Relaxed surfaces of Te4SnAg2Hg (P3m1)

Miller indices refer to the conventional cell with roughly a = 4.4 Å, c = 14.4 Å. A slab's termination, or an adsorbate's site, needn't be the most stable one. Unless it was free, the lattice is the bulk crystal's, which may come from another functional.

A (01-15) slab (20 Ag, 10 Hg, 10 Sn and 40 Te atoms), relaxed in r2SCAN+rVV10 with the first 24 atoms held:
80
Lattice="8.6727 0 0 -2.1682 23.8336 0 0 0 25.9644" pbc="T T F"
Te 0 13.998 10.821
Te 4.336 13.998 10.821
Ag 2.168 12.03 11.305
Ag 6.505 12.03 11.305
Te 0 10.035 11.826
Te 4.336 10.035 11.826
Sn 2.168 7.949 12.461
Sn 6.505 7.949 12.461
Hg 2.168 1.232 12.924
Hg 6.505 1.232 12.924
Ag 0 18.716 12.916
Ag 4.336 18.716 12.916
Te 0 5.929 13.013
Te 4.336 5.929 13.013
Te 2.168 16.957 13.134
Te 6.505 16.957 13.134
Te 2.168 23.351 13.085
Te 6.505 23.351 13.085
Ag 0 14.989 13.618
Ag 4.336 14.989 13.618
Te 2.168 12.993 14.139
Te 6.505 12.993 14.139
Sn 0 10.908 14.774
Sn 4.336 10.908 14.774
Te 7.93 3.72 7.225
Sn 2.028 2.132 7.932
Te 2.136 10.648 7.892
Te 6.474 10.616 7.853
Te 2.23 16.886 7.951
Te 6.593 16.857 7.972
Te 4.539 0.167 8.181
Te -1.884 23.651 8.439
Sn 6.865 1.631 8.671
Ag 4.291 8.98 8.839
Ag -0.035 9.012 8.882
Hg 4.407 18.207 8.924
Hg 0.046 18.234 8.965
Ag -0.051 11.8 9.23
Ag 4.33 11.773 9.247
Te 2.113 7.223 9.324
Te 6.489 7.299 9.407
Sn -0.076 5.065 9.923
Sn 4.206 5.177 10.245
Hg 2.477 22.194 10.257
Ag 2.171 15.813 10.441
Ag 6.507 15.932 10.533
Te 2.087 3.085 10.701
Te 0.376 20.313 10.725
Te 4.466 20.302 10.711
Hg -1.894 21.84 10.713
Te 6.484 3.167 10.977
Te 2.179 8.932 15.31
Te 6.492 8.936 15.321
Te 2.083 2.715 15.357
Te 6.613 2.668 15.415
Te -0.675 19.782 15.434
Te 5.016 19.784 15.454
Hg -0.014 4.626 15.562
Ag 6.516 22.372 15.633
Ag 2.203 23.439 15.739
Ag 2.173 17.655 15.778
Ag 6.509 17.497 16.174
Hg 4.351 3.899 16.354
Te -0.047 15.756 16.588
Te 4.392 15.752 16.577
Ag 1.777 0.53 16.926
Sn 6.509 13.606 16.937
Ag 6.935 0.516 17.003
Sn 2.171 13.577 16.98
Hg 2.182 7.003 17.244
Hg 6.484 7.005 17.255
Ag 0.3 21.592 17.316
Ag 4.095 21.589 17.357
Te 2.191 19.593 17.633
Te 0.004 11.664 17.663
Te 4.341 11.668 17.664
Te -0.001 5.655 18.175
Te 4.331 5.752 18.4
Te 6.551 22.766 18.397
Te 2.189 23.436 18.386

A (21-32) slab (16 Ag, 8 Hg, 8 Sn and 32 Te atoms), relaxed in r2SCAN+rVV10 with the first 23 atoms held:
64
Lattice="11.473 0 0 -3.278 14.9506 0 0 0 25.4373" pbc="T T F"
Te 5.736 5.964 10.754
Sn 1.639 0.769 11.195
Hg 3.278 11.119 11.269
Ag -0.819 4.22 11.381
Ag 8.195 7.107 11.457
Te 3.278 13.891 11.805
Te 4.097 2.431 11.999
Te 8.195 9.779 11.974
Te 1.639 5.695 12.148
Sn 9.014 0.499 12.589
Hg -0.819 10.85 12.663
Ag 6.556 3.951 12.774
Ag 4.097 6.837 12.851
Te -0.819 13.621 13.199
Te 0 2.162 13.392
Te 4.097 9.51 13.368
Te 9.014 5.425 13.541
Sn 4.917 0.23 13.982
Hg 6.556 10.58 14.057
Ag 2.458 3.681 14.168
Ag 0 6.568 14.244
Te 6.556 13.352 14.592
Te 0 9.24 14.761
Te 7.612 0.054 7.496
Te 9.135 10.293 7.469
Te 2.737 6.125 7.989
Te 4.764 3.136 8.061
Te 0.664 2.253 8.442
Hg -0.697 12.069 8.647
Ag 7.061 4.488 8.718
Te 4.56 10.548 8.861
Te 0.041 14.644 8.86
Sn 9.733 0.991 8.964
Ag 0.523 4.922 9.054
Te 9.438 5.864 9.159
Ag 4.209 7.934 9.446
Ag -1.467 8.492 9.385
Hg 7.197 10.569 9.441
Sn 5.852 0.926 9.638
Ag 1.249 7.533 9.947
Ag 3.248 4.316 10.076
Te 0.714 10.171 10.395
Te 7.421 13.895 10.639
Te 8.208 2.636 10.717
Te 7.447 1.789 14.833
Ag 9.831 3.406 15.294
Te 4.439 5.464 15.253
Sn -2.352 14.836 15.409
Ag 7.285 5.858 15.634
Hg 2.605 9.86 15.652
Te 2.434 12.954 15.734
Te 7.632 8.772 16.125
Te 3.608 1.57 16.385
Te 0.861 4.874 16.383
Hg -1.621 10.627 16.475
Ag 5.845 3.347 16.611
Sn 4.791 14.483 16.643
Ag 2.782 6.892 16.884
Hg 5.367 9.004 17.456
Te -1.726 12.964 17.776
Te 10.202 3.564 17.965
Sn 0.959 14.162 17.989
Te 7.722 4.746 18.154
Te 2.88 9.197 18.351

A (20-21) slab (24 Ag, 12 Hg, 12 Sn and 48 Te atoms), relaxed in r2SCAN+rVV10 with the first 34 atoms held:
96
Lattice="8.6727 0 0 2.1682 29.5965 0 0 0 25.5752" pbc="T T F"
Ag 2.168 4.604 10.925
Ag 6.505 4.604 10.925
Te 4.336 17.697 11.338
Te 8.673 17.697 11.338
Sn 4.336 1.049 11.732
Sn 8.673 1.049 11.732
Hg 2.168 11.302 11.782
Hg 6.505 11.302 11.782
Ag 4.336 22.148 11.907
Ag 8.673 22.148 11.907
Te 2.168 14.102 12.14
Te 6.505 14.102 12.14
Te 4.336 24.848 12.253
Te 8.673 24.848 12.253
Te 4.336 6.026 12.369
Te 8.673 6.026 12.369
Ag 2.168 19.164 12.788
Ag 6.505 19.164 12.788
Te 2.168 2.66 13.2
Te 6.505 2.66 13.2
Sn 4.336 15.609 13.595
Sn 8.673 15.609 13.595
Hg 2.168 25.862 13.644
Hg 6.505 25.862 13.644
Ag 2.168 7.112 13.77
Ag 6.505 7.112 13.77
Te 2.168 28.662 14.003
Te 6.505 28.662 14.003
Te 2.168 9.812 14.115
Te 6.505 9.812 14.115
Te 4.336 20.586 14.231
Te 8.673 20.586 14.231
Ag 4.336 4.127 14.65
Ag 8.673 4.127 14.65
Te 2.171 18.769 7.672
Te 6.502 18.783 7.704
Te 4.337 15.292 7.8
Te 8.669 15.32 7.784
Te 6.481 25.985 7.904
Te 2.145 26.201 7.987
Sn 6.269 0.765 8.142
Sn 2.4 0.781 8.16
Te 2.237 6.459 8.691
Te 8.667 2.299 8.94
Te 6.429 6.605 8.89
Ag 2.151 23.72 8.935
Ag 4.319 19.905 9.024
Ag 8.691 19.901 9.024
Ag 6.49 23.576 9.004
Hg 4.331 12.987 9.123
Hg 8.679 13.017 9.108
Te 4.344 2.74 9.291
Ag 8.657 4.974 9.268
Sn 2.169 16.516 9.519
Sn 6.504 16.504 9.535
Hg 4.341 25.88 9.683
Hg 8.617 25.888 9.685
Ag 8.758 7.74 9.877
Ag 4.221 7.64 10.127
Te 4.342 10.509 10.131
Te 8.669 10.545 10.127
Te 2.169 21.357 10.13
Te 6.504 21.223 10.205
Te 8.611 28.908 10.649
Te 4.387 28.908 10.668
Te 2.173 17.138 15.441
Te 6.506 17.165 15.385
Sn 6.555 0.521 15.462
Sn 2.126 0.625 15.465
Hg 8.665 10.47 15.746
Hg 4.343 10.456 15.754
Ag 6.497 21.564 15.826
Te 4.355 13.51 15.859
Te 8.662 13.512 15.865
Ag 2.167 21.348 15.904
Te 2.137 24.141 15.992
Te 2.207 5.434 16.091
Te 6.39 24.41 16.168
Te 6.497 6.742 16.533
Ag 6.441 4.113 16.631
Ag 4.351 18.465 16.571
Ag 8.665 18.465 16.568
Te 8.533 2.276 16.727
Te 4.53 2.124 16.788
Hg 8.703 25.733 16.789
Ag 0.57 7.458 16.85
Ag 3.769 7.5 16.892
Hg 4.149 25.868 16.851
Sn 2.175 14.822 17.333
Sn 6.505 14.885 17.311
Te 6.508 19.63 17.821
Te 9.282 28.205 17.828
Te 2.171 19.472 17.91
Te 3.393 28.258 17.922
Te 0.767 9.753 18.337
Te 3.544 9.804 18.359

A (01-12) slab (8 Ag, 4 Hg, 4 Sn and 16 Te atoms), relaxed in r2SCAN+rVV10 with the first 10 atoms held:
32
Lattice="4.3364 0 0 0 16.4886 0 0 0 27.4712" pbc="T T F"
Te 2.168 9.97 11.3
Ag 0 11.657 11.842
Te 0 3.438 13.236
Sn 2.168 5.503 13.585
Te 0 7.662 13.886
Te 2.168 15.791 13.946
Ag 2.168 9.691 14.254
Hg 0 0.925 14.521
Te 0 11.68 14.643
Ag 2.168 13.368 15.185
Te 2.168 12.164 6.607
Te 0 4.905 7.323
Ag 2.168 6.535 7.793
Hg 0 13.038 8.099
Te 0 8.24 8.196
Ag 2.168 10.408 8.625
Te 2.168 1.835 9.524
Sn 0 3.766 10.132
Te 0 14.153 10.583
Te 2.168 5.902 10.732
Ag 0 7.933 11.01
Hg 2.168 15.969 11.083
Te 2.168 5.076 16.592
Ag 0 14.416 16.823
Sn 0 7.151 16.988
Hg 2.168 2.357 17.101
Te 2.168 9.372 17.339
Te 0 0.712 17.513
Ag 0 11.402 17.575
Te 2.168 13.191 18.178
Te 0 6.687 19.89
Sn 2.168 8.662 20.193

A (01-15) slab (10 Ag, 5 Hg, 5 Sn and 20 Te atoms), relaxed in r2SCAN+rVV10 with the first 16 atoms held:
40
Lattice="4.3364 0 0 -2.1682 23.8336 0 0 0 25.4441" pbc="T T F"
Ag 2.168 15.757 10.603
Hg 2.168 22.107 10.611
Te 2.168 2.97 10.7
Te 0 13.998 10.821
Te 0 20.392 10.772
Ag 2.168 12.03 11.305
Te 0 10.035 11.826
Sn 2.168 7.949 12.461
Hg 2.168 1.232 12.924
Ag 0 18.716 12.916
Te 0 5.929 13.013
Te 2.168 16.957 13.134
Te 2.168 23.351 13.085
Ag 0 14.989 13.618
Te 2.168 12.993 14.139
Sn 0 10.908 14.774
Te 0 3.675 7.157
Te 2.168 10.571 7.9
Sn 2.168 1.84 8.124
Te 2.168 16.867 8.096
Te 2.168 23.645 8.261
Ag 0 8.917 8.852
Hg 0 18.259 9.046
Ag 0 11.721 9.28
Te 2.168 7.177 9.372
Sn 0 4.959 9.914
Te 2.168 2.679 15.338
Te 2.168 8.948 15.309
Hg 0 4.464 15.524
Te 0 19.329 15.693
Ag 2.168 22.774 15.68
Ag 2.168 17.673 16.173
Te 0 16.011 16.753
Ag 2.168 0.564 17.038
Sn 2.168 13.649 16.973
Hg 2.168 6.975 17.205
Ag 0 21.551 17.218
Te 0 11.746 17.638
Te 0 5.603 18.112
Te 2.168 23.034 18.345

A (21-31) slab (16 Ag, 8 Hg, 8 Sn and 32 Te atoms), relaxed in r2SCAN+rVV10 with the first 24 atoms held:
64
Lattice="11.473 0 0 4.0975 14.7471 0 0 0 25.4081" pbc="T T F"
Te 9.014 6.092 10.847
Hg 6.556 11.273 10.872
Te 11.473 2.829 11.007
Te 6.556 14.082 11.144
Ag 11.473 7.296 11.438
Ag 2.458 4.415 11.635
Te 11.473 10.005 11.7
Sn 4.917 0.962 11.777
Te 4.917 5.955 12.26
Hg 13.931 11.136 12.285
Te 7.375 2.692 12.419
Te 13.931 13.946 12.557
Ag 7.375 7.159 12.851
Ag 9.834 4.278 13.048
Te 7.375 9.868 13.113
Sn 0.819 0.825 13.189
Te 12.292 5.819 13.672
Hg 9.834 11 13.698
Te 3.278 2.556 13.832
Te 9.834 13.809 13.97
Ag 3.278 7.023 14.264
Ag 5.736 4.142 14.461
Te 3.278 9.732 14.526
Sn 8.195 0.688 14.602
Te 12.362 9.847 7.221
Sn 5.97 1.08 7.658
Hg 13.456 12.157 7.967
Te 14.287 14.695 8.014
Te 5.976 6.592 8.124
Te 7.975 3.145 8.37
Te 7.865 10.741 8.452
Ag 10.393 4.442 8.912
Sn 1.493 1.168 9.04
Ag 13.798 8.46 9.138
Hg 10.439 10.481 9.167
Te 12.669 5.98 9.271
Te 4.161 2.643 9.402
Ag 3.85 5.507 9.408
Ag 7.777 8.213 9.515
Te 10.702 14.074 9.908
Te 3.924 10.634 9.965
Ag 6.51 4.62 10.215
Ag 4.904 8.077 10.246
Sn 8.901 1.101 10.342
Te 10.549 2.375 15.047
Hg 5.847 10.712 15.309
Te 5.514 13.896 15.47
Ag 2.337 4.593 15.619
Te 7.655 6.592 15.616
Hg 12.677 10.851 15.89
Sn 4.282 0.55 16.079
Ag 11.142 6.415 16.092
Te 10.46 9.275 16.062
Te 6.769 2.438 16.413
Ag 9.034 4.323 16.381
Te 4.912 6.009 16.493
Te 12.812 13.443 16.866
Ag 6.18 8.38 17.166
Sn 11.59 1.006 17.404
Hg 8.981 11.171 17.441
Te 1.85 3.38 17.982
Te 10.296 13.585 18.007
Te 6.333 10.881 18.061
Te 11.009 4.87 18.358

A (10-15) slab (20 Ag, 10 Hg, 10 Sn and 40 Te atoms), relaxed in r2SCAN+rVV10 with the first 30 atoms held:
80
Lattice="8.6727 0 0 2.1682 23.8336 0 0 0 25.8285" pbc="T T F"
Te 2.168 3.15 11.153
Te 6.505 3.15 11.153
Ag 2.168 0.196 11.439
Ag 6.505 0.196 11.439
Te 4.336 21.047 11.69
Te 8.673 21.047 11.69
Sn 4.336 17.976 11.826
Sn 8.673 17.976 11.826
Te 4.336 14.969 12.044
Te 8.673 14.969 12.044
Hg 2.168 10.272 12.133
Hg 6.505 10.272 12.133
Te 2.168 7.571 12.744
Te 6.505 7.571 12.744
Ag 4.336 2.936 12.912
Ag 8.673 2.936 12.912
Te 4.336 0.191 13.465
Te 8.673 0.191 13.465
Ag 2.168 21.071 13.752
Ag 6.505 21.071 13.752
Te 2.168 18.089 14.003
Te 6.505 18.089 14.003
Sn 2.168 15.017 14.139
Sn 6.505 15.017 14.139
Hg 4.336 7.313 14.446
Hg 8.673 7.313 14.446
Te 2.168 12.01 14.357
Te 6.505 12.01 14.357
Te 4.336 4.613 15.057
Te 8.673 4.613 15.057
Sn 2.146 0.106 7.207
Sn 6.521 0.106 7.211
Te 4.333 21.044 7.371
Te 8.68 21.049 7.38
Te 2.172 13.386 7.706
Te 6.507 13.4 7.709
Te 4.355 6.063 8.311
Te 8.652 6.06 8.298
Hg 2.167 15.859 8.521
Hg 6.499 15.876 8.518
Te 4.331 0.434 9.195
Te 8.671 0.414 9.255
Ag 4.345 8.428 9.403
Ag 8.664 8.424 9.391
Sn 2.18 21.312 9.42
Sn 6.501 21.331 9.401
Hg 8.674 13.445 9.603
Hg 4.339 13.46 9.604
Te 2.155 18.187 9.697
Te 6.505 18.204 9.696
Ag 2.165 6.463 10.049
Ag 6.507 6.496 10.114
Te 4.336 10.802 10.513
Te 8.673 10.793 10.505
Ag 8.673 4.694 10.623
Ag 4.336 4.714 10.654
Ag 6.536 0.234 15.286
Ag 2.12 0.332 15.281
Te 4.348 21.337 15.784
Te 8.74 21.242 15.873
Te 4.334 15.05 16.136
Hg 2.153 3.364 16.205
Hg 6.521 3.369 16.217
Te 8.68 15.132 16.162
Ag 4.411 17.915 16.359
Sn 4.413 12.014 16.514
Sn 8.609 12.158 16.487
Ag 2.255 19.709 16.532
Ag 6.504 19.796 16.546
Te 5.119 9.022 16.71
Te 7.905 9.053 16.679
Te 5.733 1.266 17.741
Ag 8.707 18.614 17.686
Te 2.95 1.28 17.758
Ag 2.184 15.04 18.113
Ag 6.491 15.272 18.123
Te 2.154 12.283 18.437
Te 6.519 12.562 18.518
Te 2.445 17.744 18.549
Te 6.272 17.928 18.626

A (0001) slab (4 Ag, 2 Hg, 2 Sn and 8 Te atoms), relaxed in r2SCAN+rVV10 with the first 8 atoms held:
16
Lattice="4.3364 0 0 0 7.5108 0 0 0 26.2562" pbc="T T F"
Te 2.168 1.252 10.665
Te 0 5.007 10.665
Ag 0 0 12.303
Ag 2.168 3.755 12.303
Te 0 2.504 13.897
Te 2.168 6.259 13.897
Ag 2.168 1.252 15.152
Ag 0 5.007 15.152
Te 0 0.005 7.202
Te 2.168 3.761 7.198
Sn 4.331 2.507 8.809
Sn 2.174 6.259 8.811
Hg 1.073 3.077 17.091
Hg 1.096 6.832 17.1
Te 2.821 1.206 18.012
Te 3.683 4.96 18.011

A (01-16) slab (12 Ag, 6 Hg, 6 Sn and 24 Te atoms), relaxed in r2SCAN+rVV10 with the first 18 atoms held:
48
Lattice="4.3364 0 0 0 26.8919 0 0 0 26.384" pbc="T T F"
Te 2.168 17.462 10.985
Hg 0 12.775 11.3
Te 0 24.597 11.498
Te 2.168 11.081 11.607
Ag 0 6.448 11.838
Te 2.168 4.714 12.206
Sn 2.168 22.574 12.31
Ag 0 2.796 12.858
Te 0 20.609 13.034
Hg 2.168 15.921 13.35
Te 2.168 0.852 13.548
Te 0 14.227 13.657
Ag 2.168 9.595 13.888
Te 0 7.861 14.256
Sn 0 25.721 14.36
Ag 2.168 5.942 14.908
Te 2.168 23.755 15.084
Hg 0 19.068 15.399
Te 2.168 3.642 6.983
Te 0 17.87 7.416
Te 2.168 24.913 7.597
Hg 0 4.993 7.939
Sn 2.168 16.113 8.515
Ag 0 23.313 8.722
Te 0 14.092 8.823
Ag 0 26.179 8.811
Te 0 7.465 9.166
Te 2.168 21.538 9.314
Ag 2.168 3.437 9.723
Sn 0 19.411 10.049
Te 0 1.641 10.24
Hg 2.168 8.799 10.185
Ag 2.168 26.558 10.777
Te 0 3.929 15.552
Te 2.168 17.371 15.712
Ag 0 13.775 16.292
Sn 2.168 1.775 16.418
Te 2.168 10.306 16.622
Hg 2.168 21.783 16.995
Te 0 26.78 17.137
Ag 0 8.719 17.273
Ag 2.168 15.429 17.588
Te 2.168 7.092 17.95
Ag 2.168 12.632 17.937
Te 0 20.47 17.947
Sn 0 4.766 18.307
Te 0 14.165 18.955
Te 2.168 2.918 19.126

A (11-22) slab (10 Ag, 5 Hg, 5 Sn and 20 Te atoms), relaxed in r2SCAN+rVV10 with the first 16 atoms held:
40
Lattice="7.5108 0 0 0 15.3058 0 0 0 24.6231" pbc="T T F"
Hg 0 10.159 10.385
Ag 3.755 3.069 10.552
Te 6.259 4.597 11.003
Te 0 12.866 11.185
Ag 1.252 5.801 11.359
Sn 2.504 14.477 11.661
Te 1.252 8.411 12.13
Te 5.007 0.883 12.167
Hg 3.755 9.545 12.465
Ag 0 2.455 12.631
Te 2.504 3.983 13.082
Te 3.755 12.252 13.264
Ag 5.007 5.187 13.438
Sn 6.259 13.863 13.74
Te 1.252 0.269 14.246
Te 5.007 7.797 14.209
Sn 2.864 0.221 7.479
Te 0.786 10.557 7.645
Te 5.036 2.144 8.144
Ag 0.976 7.934 8.226
Te 1.938 5.486 8.482
Ag 0.001 3.565 8.648
Hg 3.185 10.061 8.674
Te 4.062 13.393 9.068
Sn 6.194 15.249 9.741
Te 1.41 1.399 9.791
Te 5.035 8.702 10.012
Ag 3.967 5.999 10.266
Ag 5.626 2.463 14.697
Hg 0.152 8.579 14.699
Te 7.502 4.439 14.935
Te 7.287 11.639 15.249
Ag 3.063 2.027 15.573
Sn 2.875 13.405 15.893
Te 5.062 0.115 16.135
Hg 3.795 9.272 16.239
Ag 1.747 6.053 17.114
Te 5.23 11.508 17.057
Te 1.337 3.437 17.182
Te 1.317 8.646 17.205

A (21-30) slab (16 Ag, 8 Hg, 8 Sn and 32 Te atoms), relaxed in r2SCAN+rVV10 with the first 26 atoms held:
64
Lattice="11.473 0 0 0 14.6787 0 0 0 25.2821" pbc="T T F"
Sn 5.736 1.698 10.512
Te 5.736 6.715 10.512
Te 8.195 3.483 10.985
Ag 8.195 7.97 10.985
Te 8.195 10.692 10.985
Te 10.653 0.018 11.458
Ag 10.653 5.122 11.458
Hg 10.653 11.874 11.458
Sn 1.639 1.698 11.931
Te 1.639 6.715 11.931
Te 4.097 3.483 12.405
Ag 4.097 7.97 12.405
Te 4.097 10.692 12.405
Te 6.556 0.018 12.878
Ag 6.556 5.122 12.878
Hg 6.556 11.874 12.878
Sn 9.014 1.698 13.351
Te 9.014 6.715 13.351
Te 0 3.483 13.824
Ag 0 7.97 13.824
Te 0 10.692 13.824
Te 2.458 0.018 14.297
Ag 2.458 5.122 14.297
Hg 2.458 11.874 14.297
Sn 4.917 1.698 14.77
Te 4.917 6.715 14.77
Te 11.244 0.037 6.994
Te 3.088 6.073 7.278
Te 4.94 11.029 7.542
Sn 2.423 1.381 7.739
Te 4.951 3.966 7.69
Hg 0.251 12.428 8.211
Te 7.113 0.207 8.29
Ag 7.307 5.087 8.689
Te 9.63 6.563 9.025
Sn 9.653 1.461 9.128
Ag 0.831 5.967 9.064
Ag 5.552 8.974 9.119
Hg 6.94 12.23 9.059
Te 0.858 3.145 9.465
Te 0.755 10.217 9.554
Ag 3.113 7.564 9.666
Hg 3.357 11.369 9.776
Ag 3.347 4.649 9.932
Te 3.268 14.571 10.121
Ag 2.711 8.413 15.121
Te 7.555 3.454 15.433
Te 7.353 10.488 15.398
Ag 7.527 7.523 15.499
Te 9.734 14.484 15.563
Ag 9.826 5.24 15.702
Sn 0.69 1.593 16.059
Hg 9.971 11.134 16.118
Te 0.829 6.539 16.153
Te 3.365 3.535 16.463
Hg 6.332 12.669 16.496
Te 2.865 10.592 16.857
Ag 5.636 4.947 16.989
Te 5.568 0.348 17.399
Sn 8.315 1.525 17.486
Ag 10.933 8.28 17.889
Te 0.389 10.794 18.132
Te 7.065 6.924 18.167
Te 9.604 5.966 18.41

A (12-33) slab (16 Ag, 8 Hg, 8 Sn and 32 Te atoms), relaxed in r2SCAN+rVV10 with the first 24 atoms held:
64
Lattice="11.473 0 0 -0.8195 15.2838 0 0 0 25.3758" pbc="T T F"
Hg 2.458 13.382 10.726
Te 4.097 4.795 11.247
Ag 6.556 6.501 11.245
Te 10.653 1.204 11.303
Sn 1.639 2.949 11.29
Te 9.014 8.163 11.255
Ag 0 9.5 11.36
Te 7.375 12.51 11.965
Hg 9.834 13.777 12.09
Te 0 5.19 12.61
Ag 2.458 6.896 12.608
Te 4.917 8.558 12.618
Te 6.556 1.599 12.666
Sn 9.014 3.345 12.653
Ag 7.375 9.896 12.723
Te 3.278 12.905 13.328
Hg 5.736 14.173 13.453
Te 2.458 1.995 14.03
Sn 4.917 3.74 14.016
Te 7.375 5.586 13.973
Ag 9.834 7.292 13.971
Te 0.819 8.954 13.981
Ag 3.278 10.291 14.086
Te 10.653 13.301 14.691
Te 11.033 0.741 6.981
Sn 2.265 1.84 7.323
Te 8.24 11.42 7.408
Hg 9.927 13.464 8.053
Te 1.12 4.206 8.507
Te 7.073 0.216 8.619
Ag 3.316 5.785 8.721
Te 5.505 7.294 8.763
Te 3.765 11.891 8.767
Sn 9.275 1.834 8.917
Hg 6.399 12.299 9.309
Te 8.386 4.468 9.643
Ag 9.249 10.254 9.617
Ag 4.076 9.386 9.768
Te 3.181 0.836 9.946
Ag 10.706 6.158 9.95
Sn 5.728 2.455 9.987
Te 1.636 7.79 10.077
Te -0.126 12.265 10.251
Sn 0.929 4.177 15.105
Te 3.252 5.97 15.08
Ag 6.001 7.797 15.069
Hg 1.727 14.453 15.084
Te 9.932 2.362 15.375
Te 8.003 10.414 15.435
Hg 8.612 14.787 15.63
Ag 10.87 10.74 15.691
Ag 5.562 11.625 16.094
Te 6.079 14.262 16.338
Ag 10.625 8.005 16.536
Sn 8.367 4.524 16.593
Te 4.203 9.34 16.67
Te 5.578 3.368 16.846
Ag 1.923 7.729 16.81
Ag 2.815 11.714 16.949
Te 7.916 8.149 17.059
Hg 4.767 0.826 17.206
Te 0.171 5.523 17.416
Te 2.129 14.241 17.833
Te 0.747 9.997 17.962

A (11-23) slab (12 Ag, 6 Hg, 6 Sn and 24 Te atoms), relaxed in r2SCAN+rVV10 with the first 19 atoms held:
48
Lattice="7.5108 0 0 3.7554 16.0553 0 0 0 27.7111" pbc="T T F"
Te 3.755 12.558 11.743
Ag 3.755 2.047 11.829
Te 5.007 8.019 12.103
Sn 6.259 14.094 12.424
Te 6.259 3.504 12.474
Hg 7.511 9.1 12.582
Ag 1.252 4.652 12.983
Te 8.763 15.726 13.147
Te 7.511 11.68 13.726
Ag 7.511 1.169 13.811
Te 8.763 7.14 14.085
Sn 10.014 13.216 14.406
Te 2.504 2.626 14.456
Hg 3.755 8.221 14.564
Ag 5.007 3.773 14.965
Te 5.007 14.847 15.129
Te 3.755 10.802 15.708
Ag 3.755 0.291 15.793
Te 5.007 6.262 16.068
Te 6.88 5.747 8.126
Te 1.462 3.871 8.397
Sn 6.028 15.772 8.582
Ag 4.829 4.145 8.903
Te 4.572 1.445 9.18
Te 7.312 13.453 9.796
Ag 7.13 2.527 9.945
Te 8.288 9.905 9.907
Ag 8.477 7.239 10.053
Te 2.709 5.156 10.548
Sn 9.872 14.895 10.532
Ag 6.055 5.756 10.857
Hg 3.218 9.607 10.901
Te 1.289 0.574 11.189
Sn 6.398 12.281 16.417
Hg 7.594 7.261 16.62
Te 5.856 1.888 16.826
Ag 1.151 2.368 16.985
Ag 11.154 15.706 17.485
Te 9.189 13.642 17.634
Te 1.531 5.066 17.781
Te 7.22 9.734 17.888
Sn 9.747 10.861 18.041
Te 2.508 0.301 18.318
Ag 3.643 2.805 18.607
Hg 3.972 6.93 18.659
Hg 6.87 4.72 19.247
Te 3.639 9.397 19.879
Te 4.517 4.696 20.411

A (11-23) slab (18 Ag, 9 Hg, 9 Sn and 36 Te atoms), relaxed in r2SCAN+rVV10 with the first 17 atoms held:
72
Lattice="7.5108 0 0 3.7554 16.0553 0 0 0 33.658" pbc="T T F"
Ag 5.007 3.773 14.965
Te 5.007 14.847 15.129
Te 3.755 10.802 15.708
Ag 3.755 0.291 15.793
Te 5.007 6.262 16.068
Te 6.259 1.747 16.439
Sn 6.259 12.337 16.388
Hg 7.511 7.343 16.547
Ag 1.252 2.895 16.947
Te 8.763 13.969 17.111
Te 7.511 9.923 17.69
Ag 3.755 15.467 17.775
Te 8.763 5.383 18.05
Te 2.504 0.869 18.421
Sn 10.014 11.459 18.371
Hg 3.755 6.464 18.529
Ag 5.007 2.017 18.929
Te 6.786 5.071 8.123
Te 1.498 3.467 8.546
Te 5.195 0.948 8.555
Sn 6.326 15.757 8.607
Ag 8.023 7.184 9.294
Te 8.66 9.765 9.484
Ag 4.926 3.455 9.573
Te 7.26 13.254 9.864
Te 2.778 5.094 10.359
Sn 9.885 14.492 10.474
Hg 3.451 9.101 10.588
Ag 5.994 5.754 10.747
Ag 6.336 1.437 11.099
Te 1.634 0.662 11.191
Ag 3.697 2.652 11.983
Te 3.832 12.255 11.992
Te 5.356 8.053 12.065
Hg 7.966 9.37 12.175
Sn 6.132 14.064 12.405
Te 6.44 3.736 12.625
Ag 1.585 4.692 12.851
Te 8.846 15.581 13.072
Te 7.562 11.743 13.746
Ag 7.506 1.154 13.832
Te 8.72 7.279 13.913
Te 2.495 2.586 14.539
Hg 3.763 8.158 14.492
Sn 10.031 13.214 14.458
Te 4.963 13.074 19.144
Te 3.85 9.102 19.717
Te 4.936 4.475 20.065
Te 6.446 0.057 20.373
Sn 6.379 10.66 20.428
Hg 7.606 5.028 20.529
Ag 3.74 0.04 20.729
Te 8.89 12.297 20.919
Ag 1.27 1.37 21.02
Te 7.679 8.019 21.192
Ag 3.81 13.626 21.751
Sn 2.512 9.598 22.3
Te 1.178 3.612 22.564
Hg 3.807 4.587 22.586
Te 5.909 15.272 22.827
Ag 8.835 15.836 23.158
Te 5.653 10.978 23.417
Ag 7.585 13.09 23.414
Sn 6.214 8.184 23.593
Te 3.663 7.132 23.779
Te 5.29 2.518 23.965
Te 10.185 13.698 24.301
Ag 7.426 0.189 24.768
Hg 7.485 4.347 25.25
Hg 3.07 2.141 25.359
Te 7.679 7.054 25.631
Te 0.759 2.015 26.638

A (11-21) slab (10 Ag, 5 Hg, 5 Sn and 20 Te atoms), relaxed in r2SCAN+rVV10 with the first 14 atoms held:
40
Lattice="7.5108 0 0 3.7554 14.8379 0 0 0 24.8851" pbc="T T F"
Te 3.755 14.222 10.744
Sn 2.504 1.046 10.99
Te 5.007 2.812 11.25
Ag 7.511 4.433 11.49
Te 2.504 6.01 11.723
Ag 5.007 7.251 11.906
Te 5.007 9.944 12.304
Hg 7.511 11.113 12.477
Te 7.511 13.906 12.889
Sn 6.259 0.73 13.134
Te 1.252 2.495 13.395
Ag 3.755 4.116 13.635
Te 6.259 5.693 13.868
Ag 8.763 6.934 14.051
Te 3.259 6.54 7.382
Te 4.874 11.112 7.511
Ag 5.113 8.537 8.173
Te 7.377 14.813 8.463
Hg 7.2 12.078 8.621
Sn 6.216 1.292 9.03
Ag 8.667 5.919 9.071
Te 1.381 3.058 9.156
Ag 3.851 4.525 9.26
Te 6.016 6.292 9.456
Ag 2.839 8.053 9.815
Te 8.655 10.233 10.053
Hg 3.78 11.211 10.061
Te 8.708 9.654 14.548
Hg 3.917 10.17 14.85
Te 3.897 13.423 14.788
Sn 2.439 0.492 15.451
Te 4.963 2.32 15.576
Ag 4.745 7.21 15.709
Ag 7.615 3.76 15.77
Te 2.633 5.352 15.881
Hg 7.258 10.942 16.513
Sn 6.209 0.052 16.702
Te 5.015 9.479 17.244
Te 7.638 13.503 17.585
Te 0.751 1.717 17.693
